Relaxed structures from a DFT study of interstitial H at the metastable form of the coincidence interface of NiAl(110) with N-terminated wurtzite AlN(000-1)

They can include metastable forms and reference structures, such as a clean host or a free molecule. Learned potentials proposed many of the starting structures, and made any amorphous part.

A periodic cell (Al98HN44Ni54), relaxed in r2SCAN with the first 38 atoms held:
197
Lattice="0 8.0993 0 -11.4542 0 0 0.1889 -0.3385 24.4539" pbc="T T T"
N -10.871 3.323 20.532
N -3.589 7.029 20.545
N -6.723 7.764 20.53
N -9.821 0.411 20.607
N -1.492 1.144 20.635
N -4.625 1.876 20.607
N -7.736 2.589 20.554
N -2.55 4.084 20.575
N -5.661 4.83 20.601
N -8.753 5.549 20.598
N -0.423 6.28 20.581
Al -6.376 1.395 21.144
Al -10.5 5.042 21.148
Al -2.197 5.852 21.076
Al -5.342 6.616 21.146
Al -3.248 0.661 21.201
Al -9.485 2.189 21.177
Al -1.157 2.929 21.226
Al -7.391 4.315 21.241
Al -8.442 7.317 21.246
Al -0.1 -0.074 21.276
Al -4.289 3.638 21.269
Ni -6.408 7.71 23.436
Ni -9.312 3.598 23.514
Ni -3.569 7.716 23.55
Ni -0.73 3.635 23.642
Al -10.753 1.602 23.724
Al -7.868 1.613 23.695
Al -4.984 1.639 23.67
Al -2.144 1.629 23.71
Ni -6.478 3.649 23.66
Ni -3.63 3.664 23.713
Al -7.865 5.667 23.731
Al -5.024 5.658 23.745
Ni -9.245 7.667 23.692
Ni -0.677 7.699 23.726
Al -10.72 5.675 23.776
Al -2.141 5.668 23.79
Al -10.909 3.961 1.206
Al -8.075 3.96 1.212
Al -5.211 3.975 1.248
Al -2.334 3.976 1.24
Al -8.019 8.02 1.211
Al -5.209 8.034 1.17
Al -2.36 8.029 1.225
Ni -9.476 1.917 1.261
Ni -0.911 1.939 1.289
Ni -6.62 1.964 1.256
Ni -3.783 1.97 1.286
Ni -9.459 5.993 1.302
Ni -6.632 5.981 1.31
Ni -3.794 6.007 1.28
Ni -0.891 6 1.282
Al -10.907 8.017 1.256
Ni -9.495 3.957 3.24
Ni -6.61 8.008 3.243
Ni -3.777 8.016 3.25
Al -10.927 1.932 3.271
Al -8.053 1.931 3.27
Al -5.192 1.933 3.275
Al -2.342 1.933 3.28
Ni -6.623 3.96 3.279
Ni -3.765 3.958 3.288
Ni -0.904 3.95 3.252
Al -10.93 5.979 3.287
Al -8.054 5.982 3.3
Al -5.186 5.987 3.295
Al -2.34 5.985 3.281
Ni -9.482 8.006 3.274
Ni -0.914 8.009 3.274
Ni -9.517 1.917 5.263
Ni -6.594 1.925 5.264
Ni -3.75 1.92 5.304
Ni -0.926 1.914 5.289
Al -10.943 3.946 5.291
Al -8.071 3.944 5.269
Al -5.181 3.942 5.309
Al -2.327 3.945 5.311
Ni -9.514 5.977 5.293
Ni -6.6 5.952 5.296
Ni -3.743 5.961 5.317
Ni -0.93 5.984 5.303
Al -10.93 7.994 5.295
Al -8.044 7.991 5.277
Al -5.185 7.992 5.312
Al -2.347 7.995 5.31
Al -8.056 1.907 7.197
Ni -0.905 -0.1 7.326
Al -10.942 1.898 7.288
Al -5.196 1.908 7.319
Ni -9.493 3.926 7.301
Ni -6.646 3.94 7.304
Al -10.967 5.948 7.3
Al -8.055 5.956 7.261
Al -5.157 5.967 7.323
Ni -9.471 7.968 7.319
Ni -6.64 7.976 7.339
Ni -3.735 -0.101 7.378
Al -2.333 1.903 7.386
Ni -3.748 3.917 7.35
Ni -0.938 3.912 7.358
Al -2.323 5.956 7.398
Ni -9.414 1.867 9.158
Ni -6.767 1.947 9.213
Ni -9.512 5.927 9.181
Ni -6.615 5.953 9.223
Al -5.251 -0.081 9.34
Al -10.894 3.862 9.299
Al -5.259 3.937 9.306
Al -10.825 7.946 9.34
Ni -0.802 1.832 9.434
Ni -3.853 1.912 9.43
Al -2.381 3.909 9.401
Al -8.135 3.955 9.404
Al -2.24 7.965 9.385
Ni -0.801 5.891 9.51
Ni -3.787 6 9.482
Al -8.046 7.957 9.46
Ni -8.117 6.09 11.084
Ni -3.707 -0.034 11.198
Ni -0.866 3.725 11.224
Ni -6.696 4.159 11.242
Ni -0.631 -0.079 11.287
Al -5.72 1.853 11.275
Al -10.413 1.97 11.261
Ni -4.007 3.823 11.291
Al -10.62 5.657 11.31
Al -5.342 6.162 11.325
Al -2.286 5.91 11.394
Al -2.399 1.927 11.478
H -8.439 7.609 12.145
N -9.592 2.162 13.002
N -3.193 0.774 13.107
N -6.284 1.459 13.063
N -1.219 2.909 13.133
N -7.392 4.389 13.119
N -0.137 -0.022 13.211
N -10.553 5.2 13.163
N -5.319 6.589 13.185
N -8.426 7.387 13.175
N -4.256 3.673 13.258
N -2.202 5.89 13.276
Al -7.773 2.626 13.549
Al -9.88 0.446 13.73
Al -10.908 3.41 13.667
Al -5.661 4.812 13.745
Al -8.762 5.554 13.672
Al -3.571 7.097 13.727
Al -6.639 7.823 13.692
Al -1.451 1.146 13.805
Al -4.577 1.931 13.773
Al -2.542 4.128 13.767
Al -0.47 6.356 13.792
N -7.756 2.606 15.516
N -9.824 0.412 15.61
N -4.611 1.881 15.648
N -10.864 3.364 15.58
N -5.66 4.826 15.64
N -8.772 5.574 15.576
N -3.578 7.066 15.636
N -6.7 7.787 15.589
N -1.492 1.156 15.669
N -2.524 4.099 15.668
N -0.445 6.311 15.676
Al -0.107 -0.032 16.239
Al -3.239 0.708 16.245
Al -6.376 1.445 16.174
Al -9.48 2.173 16.168
Al -1.149 2.92 16.221
Al -4.279 3.649 16.215
Al -7.41 4.362 16.16
Al -10.51 5.118 16.192
Al -2.2 5.862 16.218
Al -5.329 6.59 16.19
Al -8.442 7.324 16.186
N -0.115 -0.009 18.127
N -3.241 0.732 18.13
N -6.371 1.458 18.075
N -9.486 2.183 18.068
N -1.159 2.925 18.107
N -4.293 3.664 18.109
N -7.412 4.388 18.073
N -10.513 5.129 18.093
N -2.2 5.878 18.119
N -5.336 6.608 18.087
N -8.459 7.339 18.08
Al -6.717 7.796 18.644
Al -9.822 0.433 18.701
Al -1.491 1.175 18.727
Al -4.629 1.913 18.696
Al -7.748 2.637 18.659
Al -10.865 3.367 18.655
Al -2.547 4.107 18.68
Al -5.671 4.847 18.686
Al -8.768 5.581 18.688
Al -0.437 6.322 18.677
Al -3.591 7.065 18.659

A periodic cell (Al98HN44Ni54), relaxed in r2SCAN with the first 38 atoms held:
197
Lattice="0 8.0993 0 -11.4542 0 0 0.1889 -0.3385 24.4539" pbc="T T T"
N -10.871 3.323 20.532
N -3.589 7.029 20.545
N -6.723 7.764 20.53
N -9.821 0.411 20.607
N -1.492 1.144 20.635
N -4.625 1.876 20.607
N -7.736 2.589 20.554
N -2.55 4.084 20.575
N -5.661 4.83 20.601
N -8.753 5.549 20.598
N -0.423 6.28 20.581
Al -6.376 1.395 21.144
Al -10.5 5.042 21.148
Al -2.197 5.852 21.076
Al -5.342 6.616 21.146
Al -3.248 0.661 21.201
Al -9.485 2.189 21.177
Al -1.157 2.929 21.226
Al -7.391 4.315 21.241
Al -8.442 7.317 21.246
Al -0.1 -0.074 21.276
Al -4.289 3.638 21.269
Ni -6.408 7.71 23.436
Ni -9.312 3.598 23.514
Ni -3.569 7.716 23.55
Ni -0.73 3.635 23.642
Al -10.753 1.602 23.724
Al -7.868 1.613 23.695
Al -4.984 1.639 23.67
Al -2.144 1.629 23.71
Ni -6.478 3.649 23.66
Ni -3.63 3.664 23.713
Al -7.865 5.667 23.731
Al -5.024 5.658 23.745
Ni -9.245 7.667 23.692
Ni -0.677 7.699 23.726
Al -10.72 5.675 23.776
Al -2.141 5.668 23.79
Al -10.911 3.97 1.211
Al -8.074 3.969 1.215
Al -2.335 3.986 1.244
Al -8.02 8.029 1.214
Al -5.208 8.042 1.172
Al -2.36 8.038 1.226
Ni -9.477 1.925 1.265
Ni -0.913 1.949 1.291
Ni -6.619 1.973 1.26
Ni -3.783 1.979 1.289
Al -5.21 3.985 1.251
Ni -9.461 6.001 1.309
Ni -6.632 5.99 1.316
Ni -3.794 6.016 1.285
Ni -0.893 6.009 1.288
Al -10.909 8.026 1.258
Ni -9.497 3.978 3.245
Ni -6.608 8.032 3.245
Al -10.933 1.955 3.274
Al -8.052 1.954 3.274
Al -5.189 1.956 3.28
Al -2.343 1.956 3.285
Ni -6.619 3.984 3.285
Ni -3.763 3.981 3.3
Ni -0.91 3.975 3.265
Al -10.932 6.002 3.294
Al -8.054 6.005 3.307
Al -5.184 6.011 3.303
Al -2.343 6.008 3.293
Ni -9.484 8.028 3.279
Ni -3.776 8.039 3.254
Ni -0.919 8.03 3.279
Al -10.936 -0.068 5.3
Al -8.042 -0.071 5.279
Al -5.181 -0.073 5.32
Al -2.352 -0.071 5.321
Ni -9.523 1.957 5.258
Ni -6.586 1.962 5.264
Ni -3.748 1.956 5.31
Ni -0.935 1.951 5.297
Al -10.949 3.983 5.301
Al -8.068 3.981 5.273
Al -5.176 3.979 5.324
Al -2.332 3.982 5.336
Ni -9.516 6.015 5.302
Ni -6.595 5.99 5.305
Ni -3.75 5.995 5.336
Ni -0.931 6.018 5.316
Al -8.059 1.952 7.182
Ni -9.478 -0.078 7.318
Ni -6.628 -0.078 7.344
Ni -0.913 -0.054 7.328
Al -10.947 1.948 7.293
Al -5.192 1.956 7.332
Ni -9.499 3.971 7.3
Ni -6.635 3.977 7.312
Al -10.959 5.995 7.321
Al -8.05 6.002 7.262
Ni -3.74 -0.057 7.401
Al -2.338 1.954 7.411
Ni -3.76 3.971 7.393
Ni -0.937 3.963 7.389
Al -5.178 6.013 7.362
Al -2.324 6.001 7.416
Ni -9.408 1.934 9.189
Ni -6.785 1.994 9.238
Ni -9.471 5.979 9.221
Al -10.834 -0.112 9.326
Al -10.87 3.93 9.325
Al -8.114 4.038 9.327
Ni -6.686 6.03 9.32
Al -8.059 -0.098 9.372
Al -2.236 -0.075 9.39
Al -5.252 -0.025 9.37
Al -5.303 4.017 9.356
Al -2.375 3.954 9.433
Ni -0.767 1.891 9.465
Ni -3.886 1.98 9.467
Ni -0.774 5.933 9.54
Ni -3.794 6.049 9.498
H -8.133 1.798 10.194
Ni -3.667 0.016 11.22
Ni -0.828 3.806 11.247
Ni -0.632 -0.066 11.285
Al -10.472 1.948 11.292
Al -5.703 1.993 11.305
Ni -4.02 3.883 11.305
Ni -6.854 4.428 11.274
Al -10.567 5.81 11.342
Ni -8.188 6.606 11.277
Al -2.284 5.961 11.406
Al -5.305 6.227 11.355
Al -2.369 1.997 11.498
N -6.284 1.475 13.043
N -9.594 2.148 12.987
N -3.19 0.772 13.117
N -1.227 2.9 13.108
N -10.555 5.18 13.143
N -8.423 7.312 13.101
N -0.124 -0.038 13.199
N -7.391 4.361 13.152
N -5.31 6.589 13.207
N -4.255 3.661 13.261
N -2.202 5.889 13.284
Al -7.778 2.609 13.568
Al -6.697 7.808 13.629
Al -9.811 0.374 13.656
Al -10.898 3.396 13.668
Al -8.748 5.563 13.685
Al -3.572 7.098 13.744
Al -1.44 1.129 13.8
Al -4.581 1.917 13.785
Al -2.546 4.126 13.773
Al -5.663 4.805 13.752
Al -0.464 6.342 13.798
N -7.757 2.59 15.524
N -9.818 0.397 15.575
N -10.868 3.352 15.574
N -5.658 4.818 15.646
N -8.777 5.545 15.597
N -3.574 7.059 15.646
N -6.7 7.783 15.566
N -1.487 1.147 15.663
N -4.61 1.873 15.654
N -2.522 4.09 15.669
N -0.441 6.298 15.677
Al -0.091 -0.04 16.223
Al -3.235 0.702 16.246
Al -6.379 1.427 16.17
Al -9.483 2.149 16.154
Al -1.149 2.908 16.221
Al -4.28 3.643 16.218
Al -7.41 4.347 16.163
Al -10.509 5.103 16.198
Al -2.197 5.856 16.221
Al -5.336 6.59 16.178
Al -8.44 7.312 16.157
N -0.111 -0.015 18.118
N -3.238 0.728 18.132
N -6.37 1.452 18.075
N -9.488 2.174 18.061
N -1.158 2.919 18.107
N -4.291 3.659 18.112
N -7.41 4.38 18.077
N -10.515 5.121 18.098
N -2.199 5.872 18.122
N -5.338 6.605 18.083
N -8.458 7.334 18.069
Al -6.72 7.79 18.639
Al -9.819 0.425 18.694
Al -1.488 1.168 18.724
Al -4.63 1.908 18.693
Al -7.749 2.63 18.654
Al -10.863 3.359 18.653
Al -2.546 4.102 18.68
Al -5.671 4.844 18.683
Al -8.767 5.578 18.68
Al -0.435 6.318 18.674
Al -3.593 7.06 18.654

A periodic cell (Al98HN44Ni54), relaxed in r2SCAN with the first 38 atoms held:
197
Lattice="0 8.0993 0 -11.4542 0 0 0.1889 -0.3385 24.4539" pbc="T T T"
N -10.871 3.323 20.532
N -3.589 7.029 20.545
N -6.723 7.764 20.53
N -9.821 0.411 20.607
N -1.492 1.144 20.635
N -4.625 1.876 20.607
N -7.736 2.589 20.554
N -2.55 4.084 20.575
N -5.661 4.83 20.601
N -8.753 5.549 20.598
N -0.423 6.28 20.581
Al -6.376 1.395 21.144
Al -10.5 5.042 21.148
Al -2.197 5.852 21.076
Al -5.342 6.616 21.146
Al -3.248 0.661 21.201
Al -9.485 2.189 21.177
Al -1.157 2.929 21.226
Al -7.391 4.315 21.241
Al -8.442 7.317 21.246
Al -0.1 -0.074 21.276
Al -4.289 3.638 21.269
Ni -6.408 7.71 23.436
Ni -9.312 3.598 23.514
Ni -3.569 7.716 23.55
Ni -0.73 3.635 23.642
Al -10.753 1.602 23.724
Al -7.868 1.613 23.695
Al -4.984 1.639 23.67
Al -2.144 1.629 23.71
Ni -6.478 3.649 23.66
Ni -3.63 3.664 23.713
Al -7.865 5.667 23.731
Al -5.024 5.658 23.745
Ni -9.245 7.667 23.692
Ni -0.677 7.699 23.726
Al -10.72 5.675 23.776
Al -2.141 5.668 23.79
Al -10.914 3.969 1.21
Al -8.079 3.969 1.213
Al -5.215 3.983 1.25
Al -2.338 3.984 1.243
Al -8.025 8.027 1.213
Al -5.214 8.04 1.17
Al -2.364 8.036 1.226
Ni -9.48 1.925 1.262
Ni -0.916 1.946 1.289
Ni -6.624 1.972 1.256
Ni -3.788 1.977 1.287
Ni -9.465 6.001 1.309
Ni -6.638 5.988 1.317
Ni -3.798 6.014 1.286
Ni -0.894 6.008 1.288
Al -10.912 8.024 1.257
Ni -9.503 3.975 3.244
Ni -6.62 8.026 3.243
Ni -3.787 8.033 3.248
Al -8.06 1.95 3.27
Al -10.937 1.951 3.272
Al -5.2 1.952 3.275
Al -2.35 1.952 3.28
Ni -6.632 3.98 3.282
Ni -3.773 3.977 3.295
Ni -0.913 3.969 3.262
Al -10.936 5.998 3.299
Al -8.064 6.001 3.311
Al -5.196 6.006 3.304
Al -2.348 6.003 3.291
Ni -9.49 8.023 3.279
Ni -0.921 8.026 3.276
Ni -9.527 1.945 5.255
Ni -0.942 1.945 5.291
Ni -6.605 1.958 5.26
Ni -3.762 1.952 5.3
Al -10.956 3.979 5.3
Al -8.082 3.977 5.275
Al -5.192 3.974 5.316
Al -2.341 3.976 5.325
Ni -9.526 6.007 5.319
Ni -6.611 5.982 5.315
Ni -3.761 5.989 5.333
Ni -0.941 6.017 5.319
Al -10.94 8.023 5.301
Al -8.053 8.02 5.283
Al -5.197 8.021 5.312
Al -2.367 8.024 5.306
Al -8.066 1.948 7.192
Ni -9.478 -0.092 7.33
Ni -6.639 -0.09 7.341
Ni -0.942 -0.056 7.305
Al -10.966 1.942 7.28
Al -5.2 1.95 7.314
Ni -9.51 3.972 7.306
Ni -6.651 3.983 7.31
Al -10.967 5.991 7.333
Al -8.074 5.997 7.288
Ni -3.759 -0.069 7.381
Al -2.36 1.947 7.394
Ni -3.774 3.967 7.371
Ni -0.954 3.96 7.378
Al -5.19 6.005 7.359
Al -2.343 5.993 7.411
Ni -9.443 1.913 9.135
Ni -6.743 1.996 9.187
Al -10.893 -0.089 9.289
Al -10.899 3.897 9.31
Al -5.303 4.006 9.347
Ni -9.497 5.992 9.289
Ni -6.709 5.996 9.292
Al -2.267 -0.099 9.381
Al -8.038 -0.021 9.437
Al -5.265 -0.046 9.36
Ni -0.839 1.875 9.44
Al -2.406 3.941 9.412
Al -8.146 3.964 9.369
Ni -3.903 1.956 9.458
Ni -0.815 5.917 9.512
Ni -3.811 6.033 9.508
H -9.441 6.884 10.682
Ni -3.697 -0.027 11.213
Ni -0.876 3.727 11.224
Ni -0.652 -0.077 11.277
Al -10.389 1.973 11.262
Al -5.782 1.96 11.293
Ni -4.02 3.865 11.302
Ni -6.832 4.353 11.267
Ni -8.033 6.596 11.302
Al -10.717 5.634 11.354
Al -2.293 5.926 11.407
Al -5.366 6.228 11.361
Al -2.428 1.955 11.506
N -9.581 2.152 12.992
N -3.177 0.775 13.097
N -6.278 1.472 13.057
N -1.213 2.907 13.122
N -8.397 7.316 13.133
N -0.112 -0.036 13.182
N -7.378 4.366 13.153
N -10.534 5.187 13.168
N -5.29 6.59 13.217
N -4.243 3.666 13.258
N -2.189 5.89 13.285
Al -7.769 2.612 13.571
Al -6.682 7.806 13.645
Al -9.797 0.373 13.651
Al -10.89 3.395 13.671
Al -8.733 5.571 13.696
Al -3.558 7.099 13.745
Al -1.421 1.136 13.795
Al -4.576 1.923 13.775
Al -2.532 4.127 13.776
Al -5.649 4.807 13.757
Al -0.452 6.352 13.804
N -7.747 2.592 15.528
N -9.812 0.398 15.574
N -4.599 1.875 15.648
N -10.859 3.353 15.579
N -8.766 5.545 15.606
N -3.562 7.063 15.647
N -6.685 7.784 15.581
N -1.478 1.147 15.659
N -2.514 4.093 15.672
N -5.648 4.818 15.65
N -0.433 6.302 15.681
Al -0.082 -0.036 16.225
Al -3.226 0.705 16.245
Al -6.367 1.43 16.172
Al -9.474 2.15 16.155
Al -1.14 2.91 16.22
Al -4.271 3.643 16.219
Al -7.401 4.348 16.167
Al -10.5 5.104 16.199
Al -2.188 5.858 16.224
Al -5.325 6.591 16.181
Al -8.431 7.314 16.157
N -0.107 -0.014 18.12
N -3.233 0.729 18.132
N -6.364 1.454 18.077
N -9.483 2.175 18.063
N -1.154 2.919 18.107
N -4.286 3.659 18.113
N -7.404 4.381 18.081
N -10.511 5.122 18.1
N -2.194 5.873 18.124
N -5.331 6.605 18.086
N -8.454 7.336 18.071
Al -6.714 7.791 18.637
Al -9.814 0.426 18.694
Al -1.483 1.169 18.724
Al -4.625 1.909 18.694
Al -7.744 2.631 18.655
Al -10.859 3.36 18.652
Al -2.541 4.102 18.679
Al -5.665 4.845 18.683
Al -8.762 5.579 18.68
Al -0.431 6.319 18.675
Al -3.588 7.062 18.655

A periodic cell (Al98HN44Ni54), relaxed in r2SCAN with the first 38 atoms held:
197
Lattice="0 8.0993 0 -11.4542 0 0 0.1889 -0.3385 24.4539" pbc="T T T"
N -10.871 3.323 20.532
N -3.589 7.029 20.545
N -6.723 7.764 20.53
N -9.821 0.411 20.607
N -1.492 1.144 20.635
N -4.625 1.876 20.607
N -7.736 2.589 20.554
N -2.55 4.084 20.575
N -5.661 4.83 20.601
N -8.753 5.549 20.598
N -0.423 6.28 20.581
Al -6.376 1.395 21.144
Al -10.5 5.042 21.148
Al -2.197 5.852 21.076
Al -5.342 6.616 21.146
Al -3.248 0.661 21.201
Al -9.485 2.189 21.177
Al -1.157 2.929 21.226
Al -7.391 4.315 21.241
Al -8.442 7.317 21.246
Al -0.1 -0.074 21.276
Al -4.289 3.638 21.269
Ni -6.408 7.71 23.436
Ni -9.312 3.598 23.514
Ni -3.569 7.716 23.55
Ni -0.73 3.635 23.642
Al -10.753 1.602 23.724
Al -7.868 1.613 23.695
Al -4.984 1.639 23.67
Al -2.144 1.629 23.71
Ni -6.478 3.649 23.66
Ni -3.63 3.664 23.713
Al -7.865 5.667 23.731
Al -5.024 5.658 23.745
Ni -9.245 7.667 23.692
Ni -0.677 7.699 23.726
Al -10.72 5.675 23.776
Al -2.141 5.668 23.79
Al -10.909 3.975 1.21
Al -8.072 3.975 1.215
Al -2.334 3.99 1.243
Al -8.019 8.034 1.214
Al -5.208 8.047 1.171
Al -2.36 8.042 1.225
Ni -9.475 1.931 1.261
Ni -6.618 1.979 1.257
Ni -3.782 1.983 1.287
Ni -0.911 1.953 1.29
Al -5.209 3.99 1.25
Ni -9.458 6.006 1.31
Ni -6.631 5.997 1.316
Ni -3.795 6.021 1.285
Ni -0.89 6.013 1.289
Al -10.906 8.03 1.257
Ni -9.492 3.99 3.244
Ni -6.607 8.045 3.249
Al -10.927 1.965 3.272
Al -8.051 1.965 3.271
Al -5.186 1.967 3.276
Al -2.34 1.966 3.282
Ni -6.617 3.993 3.284
Ni -3.762 3.991 3.298
Ni -0.906 3.986 3.263
Al -10.926 6.012 3.295
Al -8.048 6.016 3.312
Al -5.185 6.021 3.306
Al -2.342 6.018 3.29
Ni -9.478 8.036 3.28
Ni -3.776 8.049 3.251
Ni -0.914 8.039 3.274
Al -10.932 -0.052 5.292
Al -8.036 -0.058 5.285
Al -5.18 -0.06 5.322
Al -2.345 -0.054 5.311
Ni -9.516 1.975 5.261
Ni -6.584 1.97 5.256
Ni -3.744 1.971 5.308
Ni -0.932 1.97 5.292
Al -10.945 4 5.296
Al -8.062 3.998 5.271
Al -5.172 3.995 5.321
Al -2.33 3.998 5.332
Ni -9.509 6.029 5.312
Ni -6.589 6.002 5.326
Ni -3.745 6.014 5.337
Ni -0.929 6.033 5.313
Al -8.052 1.976 7.187
Ni -9.486 -0.059 7.303
Ni -0.904 -0.033 7.318
Al -10.952 1.973 7.283
Al -5.174 1.978 7.319
Ni -9.489 4.005 7.29
Ni -6.628 3.997 7.297
Al -10.958 6.015 7.318
Al -8.038 6.028 7.288
Ni -6.625 -0.055 7.36
Ni -3.719 -0.035 7.375
Al -2.331 1.978 7.409
Ni -3.757 4 7.392
Ni -0.938 3.987 7.379
Al -5.177 6.04 7.377
Al -2.319 6.022 7.413
Ni -9.431 1.973 9.132
Ni -6.732 2.022 9.177
Ni -9.473 5.991 9.208
Al -10.824 -0.09 9.331
Al -10.869 3.953 9.314
Al -5.299 4.05 9.346
Al -2.225 -0.053 9.382
Al -8.087 0.025 9.398
Al -5.204 0.008 9.353
Al -8.119 4.013 9.363
Al -2.365 3.971 9.437
Ni -6.7 6.095 9.376
Ni -0.764 1.911 9.472
Ni -3.87 2.007 9.472
Ni -0.782 5.952 9.527
Ni -3.767 6.071 9.495
H -6.794 7.11 10.715
Ni -3.643 0.019 11.222
Ni -0.802 3.819 11.245
Ni -0.631 -0.054 11.285
Al -10.36 1.968 11.26
Al -5.792 2.008 11.293
Ni -4.031 3.879 11.305
Ni -6.83 4.342 11.283
Al -10.58 5.822 11.343
Ni -8.26 6.658 11.267
Al -2.265 5.969 11.411
Al -5.221 6.164 11.38
Al -2.354 2.015 11.506
N -6.295 1.46 13.044
N -9.592 2.145 12.998
N -3.194 0.762 13.115
N -1.239 2.892 13.101
N -10.57 5.168 13.142
N -8.438 7.308 13.128
N -0.132 -0.047 13.2
N -7.395 4.358 13.156
N -5.31 6.578 13.211
N -4.261 3.655 13.261
N -2.206 5.882 13.287
Al -7.781 2.604 13.574
Al -6.707 7.793 13.627
Al -9.822 0.37 13.662
Al -10.908 3.384 13.665
Al -8.758 5.555 13.683
Al -3.576 7.092 13.75
Al -1.446 1.121 13.8
Al -4.59 1.907 13.772
Al -2.552 4.12 13.775
Al -5.67 4.798 13.76
Al -0.469 6.335 13.804
N -7.76 2.584 15.528
N -9.825 0.393 15.581
N -4.614 1.867 15.647
N -10.875 3.345 15.573
N -8.783 5.537 15.598
N -6.702 7.775 15.568
N -1.492 1.142 15.663
N -2.526 4.085 15.67
N -5.662 4.812 15.652
N -0.445 6.293 15.682
N -3.577 7.053 15.65
Al -0.096 -0.044 16.225
Al -3.24 0.698 16.245
Al -6.381 1.42 16.169
Al -9.487 2.145 16.155
Al -1.153 2.903 16.222
Al -4.284 3.635 16.218
Al -7.415 4.342 16.165
Al -10.513 5.096 16.198
Al -2.201 5.85 16.224
Al -5.34 6.584 16.18
Al -8.445 7.306 16.154
N -0.115 -0.018 18.121
N -3.241 0.725 18.132
N -6.372 1.448 18.075
N -9.49 2.172 18.063
N -1.161 2.915 18.108
N -4.293 3.655 18.112
N -7.412 4.378 18.079
N -10.518 5.117 18.099
N -2.201 5.869 18.124
N -5.339 6.602 18.085
N -8.461 7.331 18.069
Al -6.722 7.787 18.638
Al -9.821 0.423 18.693
Al -1.49 1.165 18.724
Al -4.632 1.905 18.693
Al -7.751 2.627 18.654
Al -10.865 3.356 18.653
Al -2.548 4.099 18.68
Al -5.672 4.841 18.683
Al -8.769 5.575 18.68
Al -0.437 6.315 18.674
Al -3.595 7.058 18.654
